Relaxed structures: AgZr on amorphous ZrO2

The learned potential PET-MAD made the oxide and the electrode by melting and quenching. DFT then relaxed the atoms toward forces of 0.1 eV/Å.

A periodic stack of oxide and electrode (Ag30O84Zr72), relaxed in r2SCAN:
186
Lattice="10.5 0 0 0 10.5 0 0 0 26.5198" pbc="T T T"
Zr 7.885 2.016 0.234
Zr 6.109 8.498 0.244
Zr 3.809 0.087 0.452
O 3.793 8.349 0.468
Zr 3.544 3.374 0.6
O 0.144 5.305 0.64
O 7.165 3.884 0.915
O 1.618 2.66 1.081
O 5.658 6.695 1.169
Zr 9.798 6.958 1.161
O 9.56 2.817 1.323
O 7.912 8.506 1.321
O 1.985 10.367 1.34
O 5.538 10.113 1.423
O 4.32 1.853 1.721
O 1.403 7.587 1.718
O 3.413 4.99 1.878
O 10.212 0.042 1.968
Zr 3.391 7.117 2.027
O 7.589 1.286 2.153
O 8.643 5.72 2.515
Zr 0.578 1.964 2.665
Zr 8.365 9.85 2.695
Zr 8.092 3.755 2.805
Zr 1.118 9.146 3.028
O 9.742 8.039 3.136
Zr 5.652 1.08 3.226
O 3.195 8.715 3.352
O 6.29 3.092 3.556
O 2.052 3.03 3.658
O 6.643 9.822 3.731
O 9.735 3.027 3.886
Zr 3.21 4.716 3.993
O 4.797 6.162 4.002
O 2.066 6.302 3.984
O 1.264 0.506 4.111
O 4.003 0.679 4.449
Zr 8.784 6.566 4.378
O 9.098 10.176 4.664
O 7.834 4.738 4.762
O 1.184 8.66 5.211
O 6.547 1.293 5.309
Zr 2.586 1.94 5.349
O 4.264 3.39 5.331
O 7.409 7.617 5.322
Zr 3.396 9.366 5.325
O 10.178 5.795 5.56
Zr 6.442 3.305 5.687
Zr 5.462 6.917 5.681
O 5.313 9.014 5.823
Zr 7.228 9.948 5.78
Zr 9.82 3.651 5.937
O 2.137 4.604 5.911
O 0.428 1.926 6.103
Zr 1.58 6.603 6.057
O 3.472 7.368 6.125
Zr 0.146 10.339 6.113
O 2.417 0.194 6.583
O 8.2 3.02 6.696
O 5.609 5.168 6.824
O 8.887 9.724 7.096
Zr 3.633 4.035 7.33
Zr 3.063 1.141 8.448
Ag 5.84 10.075 8.421
Ag 0.959 3.319 8.531
Ag 10.105 6.127 8.648
Ag 5.673 2.309 8.707
Ag 1.151 8.86 8.775
Zr 5.856 5.468 9.01
Zr 8.804 8.855 8.956
Ag 2.57 6.422 9.269
Ag 8.646 3.472 9.352
Ag 10.273 0.848 9.517
Ag 3.753 8.944 9.794
Ag 6.326 8.064 10.209
Zr 3.528 3.932 10.363
Zr 7.492 0.553 10.627
Zr 0.647 4.676 10.895
Ag 4.456 1.042 11.121
Zr 8.132 5.708 11.082
Ag 0.031 7.629 11.228
Zr 6.362 3.461 11.306
Zr 1.586 1.827 11.389
Zr 4.944 6.158 12.051
Ag 2.314 8.961 12.082
Zr 9.24 2.859 12.408
Zr 7.943 8.238 12.533
Zr 9.858 0.002 12.552
Ag 2.18 6.246 12.916
Zr 5.155 9.4 12.867
Zr 4.262 2.933 13.308
Ag 9.91 5.766 13.335
Zr 7.015 1.324 13.594
Zr 2.435 0.488 14.03
Zr 1.385 3.565 13.96
Zr 7.034 4.921 13.978
Zr 0.344 8.525 14.302
Ag 5.96 7.511 14.872
Ag 3.928 5.252 15.016
Ag 7.97 9.618 15.036
Zr 3.199 8.27 15.141
Zr 9.987 1.219 15.474
Ag 9.366 3.965 15.48
Ag 8.62 6.979 15.451
Ag 1.047 5.997 15.646
Zr 5.188 0.128 15.809
Zr 6.072 2.922 16.042
Ag 3.119 2.378 16.148
Ag 1.803 10.349 16.804
Ag 6.767 5.45 17.149
Ag 9.822 9.097 17.246
Ag 7.692 0.683 17.382
Ag 4.468 6.93 17.352
Zr 7.001 8.441 17.668
Zr 1.304 4.011 17.855
Ag 4.076 4.379 17.873
Zr 9.444 5.942 17.876
Ag 8.784 3.181 18.064
Zr 1.686 7.352 18.121
Ag 4.073 9.485 18.154
Zr 5.102 1.802 18.752
O 7.201 8.512 19.723
O 1.422 3.498 19.94
O 9.387 6.386 19.89
O 5.677 3.352 20.025
O 1.505 7.203 20.117
O 0.595 0.329 20.375
O 3.598 1.996 20.432
O 3.351 9.119 20.382
Zr 7.755 10.438 20.43
O 5.86 0.475 20.527
O 8.446 1.849 20.495
Zr 0.553 5.35 20.508
Zr 10.492 2.152 20.611
Zr 7.349 3.557 21.009
Zr 3.81 3.965 21.063
O 4.68 6.122 21.131
Zr 8.185 7.377 21.165
Zr 3.948 0.235 21.345
O 9.248 9.082 21.342
Zr 3.115 7.428 21.468
O 9.712 4.06 21.623
O 7.461 5.473 21.735
O 2.184 5.308 21.818
Zr 0.557 9.812 22.158
O 5.411 4.035 22.429
O 2.279 0.473 22.571
O 10.297 1.458 22.573
O 7.612 0.172 22.699
O 6.818 7.92 22.68
O 1.737 8.248 22.812
O 4.365 8.944 22.813
O 7.666 2.871 22.944
Zr 5.749 6.182 22.999
O 9.264 6.728 23.108
O 4.898 1.099 23.169
O 3.119 3.284 23.15
O 3.742 6.5 23.402
Zr 8.883 4.644 23.471
Zr 6.042 9.776 23.646
Zr 8.877 1.181 23.957
Zr 2.207 5.186 24.001
O 10.002 9.765 24.008
Zr 5.583 2.819 24.062
Zr 2.473 1.62 24.185
O 0.252 4.723 24.269
O 6.955 4.996 24.294
Zr 8.987 8.016 24.652
Zr 3.37 8.147 24.748
O 6.821 1.543 25.082
O 5.495 7.082 25.086
O 7.38 9.074 25.111
O 0.733 1.603 25.189
O 8.977 3.127 25.166
O 2.211 6.68 25.344
O 2.323 9.999 25.26
O 4.936 9.704 25.367
O 2.282 3.82 25.525
O 3.873 1.726 25.661
O 4.999 4.073 25.731
O 9.083 0.58 26.064
O 8.341 6.54 26.051
Zr 0.284 3.613 26.192
O 10.275 8.381 26.212
Zr 6.472 5.478 26.284
Zr 0.508 10.288 26.29

A periodic stack of oxide and electrode (Ag30O84Zr72), relaxed in r2SCAN:
186
Lattice="10.5 0 0 0 10.5 0 0 0 26.2918" pbc="T T T"
Zr 7.701 2.604 0.113
Zr 1.878 5.706 0.148
Zr 3.254 8.746 0.145
O 4.276 10.46 0.079
O 0.409 1.079 0.526
O 5.785 1.945 0.731
Zr 1.962 2.43 0.743
O 6.391 4.761 0.827
O 4.06 6.62 0.768
O 8.168 0.856 0.957
O 7.881 6.998 1.105
O 6.346 9.08 1.114
O 1.81 7.53 1.407
Zr 4.777 3.864 1.596
O 2.519 4.341 1.681
Zr 8.666 5.22 1.661
O 9.211 9.316 1.815
O 0.135 5.447 1.867
O 3.084 1.341 2.011
Zr 4.995 0.345 2.088
O 8.508 3.076 2.137
Zr 9.701 1.054 2.25
O 3.846 9.075 2.185
O 0.781 2.432 2.636
Zr 0.519 8.376 2.802
Zr 7.412 8.374 2.77
O 5.784 7.197 2.949
O 5.245 2.466 2.963
Zr 3.654 7.197 3.068
O 6.706 10.338 3.218
O 0.627 10.364 3.185
O 7.551 5.199 3.441
Zr 1.169 4.418 3.47
O 4.649 4.954 3.462
O 9.459 7.635 3.817
Zr 2.051 1.154 3.962
O 2.073 8.389 4.095
O 2.122 5.984 4.195
O 9.03 1.382 4.319
Zr 8.126 3.413 4.295
O 3.943 0.513 4.358
O 2.605 3.11 4.354
O 9.968 4.146 4.426
Zr 4.627 3.139 4.723
Zr 6.105 6.127 4.762
O 7.175 8.421 4.895
Zr 7.452 0.156 5.104
O 6.531 2.004 5.058
O 4.346 7.177 5.069
O 5.971 4.33 5.724
Zr 8.928 7.809 5.856
O 1.365 1.236 5.959
O 7.969 6.032 5.959
Zr 2.356 7.285 5.973
Zr 4.378 10.446 6.309
O 8.441 3.191 6.361
O 0.397 7.791 6.446
O 8.994 9.918 6.365
O 4.307 2.072 6.545
Zr 9.787 1.544 6.611
O 6.32 0.062 6.842
O 3.15 8.942 6.84
Zr 6.543 2.394 7.191
Ag 2.673 4.787 7.497
Zr 8.661 4.89 7.551
Zr 2.525 1.868 7.714
Zr 7.872 10.203 8.336
Ag 0.439 3.57 8.495
Ag 4.864 6.268 8.467
Zr 0.097 8.119 8.531
Ag 7.661 7.21 8.926
Zr 2.844 9.462 8.871
Ag 0.219 0.506 9.253
Ag 5.537 8.857 9.418
Ag 6.659 4.38 9.578
Zr 2.175 6.388 9.696
Zr 8.528 2.316 9.874
Ag 9.869 5.771 9.946
Zr 5.43 1.274 10.006
Zr 3.872 3.907 10.272
Ag 2.513 1.207 10.793
Ag 8.958 8.389 11.05
Zr 0.816 3.512 11.229
Zr 5.791 6.627 11.319
Ag 1.094 9.115 11.384
Ag 3.834 8.789 11.592
Ag 8.438 4.643 11.927
Zr 6.865 10.037 11.907
Ag 3.098 6.056 12.36
Zr 5.892 3.521 12.638
Zr 0.192 6.565 12.613
Zr 4.392 0.767 13.013
Zr 8.501 1.896 13.066
Zr 1.047 0.731 13.348
Zr 2.977 3.36 13.29
Ag 7.772 7.046 13.285
Ag 0.123 3.746 13.977
Zr 2.249 8.35 14.085
Zr 5.412 8.69 14.224
Zr 8.966 9.512 14.238
Zr 4.992 5.892 14.523
Zr 8.009 4.58 14.817
Ag 2.006 5.578 14.97
Zr 6.575 0.723 15.289
Ag 10.01 6.997 15.434
Zr 3.387 0.234 15.744
Zr 5.021 3.235 15.683
Zr 9.553 1.704 15.836
Ag 1.816 2.699 15.981
Ag 7.356 7.394 16.073
Ag 0.656 9.586 16.126
Ag 3.469 7.494 16.533
Ag 10.303 4.679 17.037
Ag 8.497 9.76 17.184
Ag 7.641 3.47 17.288
Ag 5.544 9.27 17.26
Ag 5.622 5.585 17.359
Zr 2.706 4.861 17.663
Ag 3.549 1.967 18.019
Ag 0.985 0.888 18.124
Zr 0.968 7.364 18.115
Ag 3.039 9.465 18.445
Zr 6.253 1.251 19.169
O 7.899 0.166 19.351
O 7.423 2.9 19.471
O 5.421 6.506 19.616
O 2.806 4.793 19.762
O 4.819 2.589 20.117
O 1.038 7.103 20.122
Zr 4.839 4.698 20.206
Zr 5.352 8.337 20.381
O 0.226 10.217 20.381
O 0.069 3.144 20.536
O 7.52 8.205 20.463
O 5.376 10.495 20.573
Zr 0.927 4.999 20.71
O 9.32 5.388 20.792
Zr 8.78 9.87 20.941
Zr 8.482 3.431 21.025
O 2.616 0.223 21.318
Zr 1.637 8.832 21.299
O 6.809 4.939 21.439
O 3.637 8.082 21.476
Zr 0.845 1.437 21.577
O 9.094 1.405 21.744
Zr 8.096 6.724 21.72
Zr 4.213 1.408 21.755
O 2.501 2.708 21.827
O 9.709 8.155 21.934
O 6.516 2.322 22.107
O 4.27 5.124 22.18
O 5.938 7.633 22.411
O 7.563 10.001 22.646
O 0.926 4.794 22.791
O 1.796 7.558 23.011
O 0.688 10.074 22.962
O 8.411 3.748 23.15
Zr 6.014 4.142 23.217
Zr 3.78 6.821 23.219
Zr 7.796 1.432 23.429
O 4.706 0.282 23.459
O 0.621 2.229 23.471
O 4.319 2.87 23.509
O 9.004 6.401 23.573
Zr 2.335 3.503 23.801
Zr 6.012 9.197 23.759
Zr 0.005 7.956 23.923
Zr 9.861 4.675 24.322
O 5.798 5.668 24.511
O 2.889 5.524 24.622
O 6.535 2.763 24.71
Zr 0.566 0.558 24.789
O 4.421 8.059 24.793
O 6.801 0.236 25.012
O 9.065 1.773 24.975
O 9.602 9.432 25.007
O 2.438 1.571 25.076
O 7.096 8.08 25.068
Zr 4.732 1.575 25.202
O 0.329 6.435 25.313
O 1.683 9.268 25.411
O 1.058 3.909 25.598
O 8.778 4.396 26.052
O 3.796 3.249 26.159
Zr 6.03 6.694 26.224
Zr 8.023 9.54 26.274

A periodic stack of oxide and electrode (Ag30O84Zr72), relaxed in r2SCAN:
186
Lattice="10.5 0 0 0 10.5 0 0 0 26.3106" pbc="T T T"
O 4.571 2.518 0.045
Zr 8.867 8.899 0.229
Zr 6.995 5.619 0.382
Zr 3.828 7.374 0.364
O 2.612 0.45 0.49
Zr 9.907 3.993 0.604
O 4.939 9.129 0.61
O 8.554 2.245 0.768
O 1.192 2.716 0.818
O 2.048 8.21 0.963
O 0.853 5.219 1.067
O 7.452 7.642 1.062
O 0.05 10.431 1.125
Zr 6.455 2.26 1.205
O 5.242 6.265 1.319
O 9.943 7.809 1.543
O 3.272 4 1.815
O 6.325 4.175 1.843
O 7.995 10.085 1.83
O 8.55 5.271 1.878
O 5.229 0.932 2.083
Zr 1.983 9.883 2.128
Zr 1.141 6.71 2.301
Zr 6.07 9.489 2.316
Zr 9.436 1.139 2.492
O 3.277 6.827 2.609
O 9.939 3.199 2.704
Zr 4.585 5.068 2.888
Zr 1.677 3.185 2.983
Zr 8.449 7.207 2.976
O 7.53 1.998 3.147
O 1.173 1.053 3.197
O 3.821 9.609 3.203
Zr 7.873 4.04 3.476
O 6.411 7.91 3.518
O 1.714 5.033 3.747
O 10.256 6.577 3.742
O 1.384 8.611 3.714
O 3.532 2.742 4.08
O 5.872 4.01 4.211
O 6.275 10.456 4.305
Zr 4.348 0.917 4.37
O 9.405 0.762 4.5
O 7.886 5.789 4.452
Zr 3.386 7.742 4.525
O 8.728 8.482 4.589
O 4.275 5.846 4.793
O 0.957 2.972 5.057
Zr 7.599 1.357 5.342
Zr 0.064 7.92 5.344
O 2.805 0.353 5.438
Zr 0.885 0.94 5.394
O 8.261 3.374 5.416
Zr 6.764 8.557 5.527
O 1.91 6.977 5.681
O 4.742 8.539 5.713
Zr 1.189 4.912 5.757
Zr 4.681 4.039 5.901
O 5.399 1.9 6.038
O 10.018 6.104 6.272
O 0.428 9.65 6.401
Zr 8.131 5.224 6.502
O 7.512 10.183 6.546
O 2.832 4.465 6.749
O 7.262 7.039 6.708
O 6.206 4.621 7.1
Ag 9.771 2.013 7.496
Ag 4.483 7.393 7.878
Ag 3.385 9.924 7.981
Zr 5.155 1.65 8.174
Zr 0.483 9.808 8.475
Zr 7.946 10.451 8.532
Ag 0.262 6.924 8.591
Ag 2.008 1.846 8.671
Ag 0.048 4.175 8.777
Zr 2.913 4.579 8.916
Ag 7.976 7.602 8.886
Ag 7.628 2.928 8.968
Zr 5.758 5.123 9.098
Zr 5.543 9.419 9.979
Zr 2.813 7.777 10.146
Ag 8.486 5.221 10.326
Zr 9.905 1.757 10.351
Zr 2.82 0.112 10.831
Zr 4.684 2.661 10.927
Zr 9.594 8.677 10.933
Ag 7.093 1.113 10.998
Zr 0.753 5.774 11.097
Ag 6.425 6.882 11.282
Zr 1.878 2.857 11.7
Zr 3.812 5.448 11.817
Zr 6.794 3.823 12.375
Ag 7.339 9.257 12.376
Ag 0.364 0.359 12.596
Ag 9.709 3.734 12.621
Zr 4.511 8.624 12.796
Zr 1.561 8.062 12.956
Zr 8.794 6.454 13.067
Ag 5.483 0.831 13.337
Zr 8.277 1.204 13.573
Ag 2.754 0.618 13.743
Ag 1.571 5.056 13.694
Ag 5.957 6.019 13.982
Zr 3.926 3.18 14.129
Ag 9.536 8.998 14.212
Zr 0.614 2.55 14.843
Zr 3.454 6.946 15.106
Zr 6.754 8.736 15.069
Zr 8.246 3.879 15.25
Zr 0.155 6.474 15.608
Zr 1.378 9.334 15.857
Zr 4.167 9.934 15.932
Ag 9.325 0.63 16.051
Zr 6.203 1.68 16.16
Ag 5.315 4.651 16.302
Ag 2.382 4.523 16.427
Ag 7.725 6.439 16.415
Ag 2.79 1.712 16.768
Ag 10.309 3.773 17.383
Ag 5.206 7.345 17.359
Zr 9.334 8.602 17.597
Ag 2.237 7.286 17.656
Ag 6.625 9.768 17.663
Ag 7.42 3.971 17.963
Ag 0.693 0.49 18.262
Zr 8.392 1.299 18.562
O 9.673 7.801 19.338
O 0.682 4.564 19.574
O 4.192 9.29 19.753
O 3.287 2.675 19.935
O 8.013 5.187 19.945
O 2.115 6.967 19.922
Zr 3.386 0.689 20.007
O 4.379 5.558 20.073
Zr 2.629 4.477 20.163
O 6.016 7.522 20.278
O 7.946 0.275 20.437
O 8.61 2.579 20.487
Zr 6.26 9.524 20.574
Zr 9.641 4.393 20.766
Zr 3.891 7.515 20.772
Zr 0.458 7.803 20.786
Zr 6.37 5.652 20.885
O 5.372 0.878 20.995
Zr 10.002 0.881 21.05
O 2.358 0.079 21.545
Zr 6.958 1.962 21.649
O 0.539 2.512 21.584
O 6.09 3.82 21.715
O 10.058 6.355 21.753
O 10.211 9.442 21.858
O 2.268 4.627 22.135
O 4.763 8.848 22.232
O 7.332 8.852 22.277
O 2.305 7.668 22.383
O 4.759 6.23 22.563
O 8.58 1.031 22.89
O 9.42 4.122 22.858
O 7.309 6.07 22.883
Zr 2.872 9.56 23.233
Zr 0.879 3.453 23.321
Zr 8.847 9.479 23.451
O 6.562 2.374 23.597
Zr 5.999 7.796 23.61
Zr 2.953 6.054 23.721
Zr 5.926 4.394 23.801
Zr 9.468 6.034 23.798
O 4.231 0.174 24.154
O 4.016 4.237 24.212
O 0.923 5.358 24.161
O 1.32 10.207 24.331
O 9.721 7.948 24.518
O 3.825 7.885 24.584
O 2.039 2.452 24.669
O 7.325 8.769 24.842
Zr 8.071 1.902 24.882
O 10.04 2.721 25.034
O 5.947 6.194 25.049
O 9.229 0.122 25.245
O 6.947 3.739 25.61
O 8.918 5.401 25.633
Zr 0.793 0.996 25.714
O 2.98 5.745 25.827
Zr 4.53 0.478 26.003
O 6.597 0.913 25.95
Zr 2.971 3.67 26.105
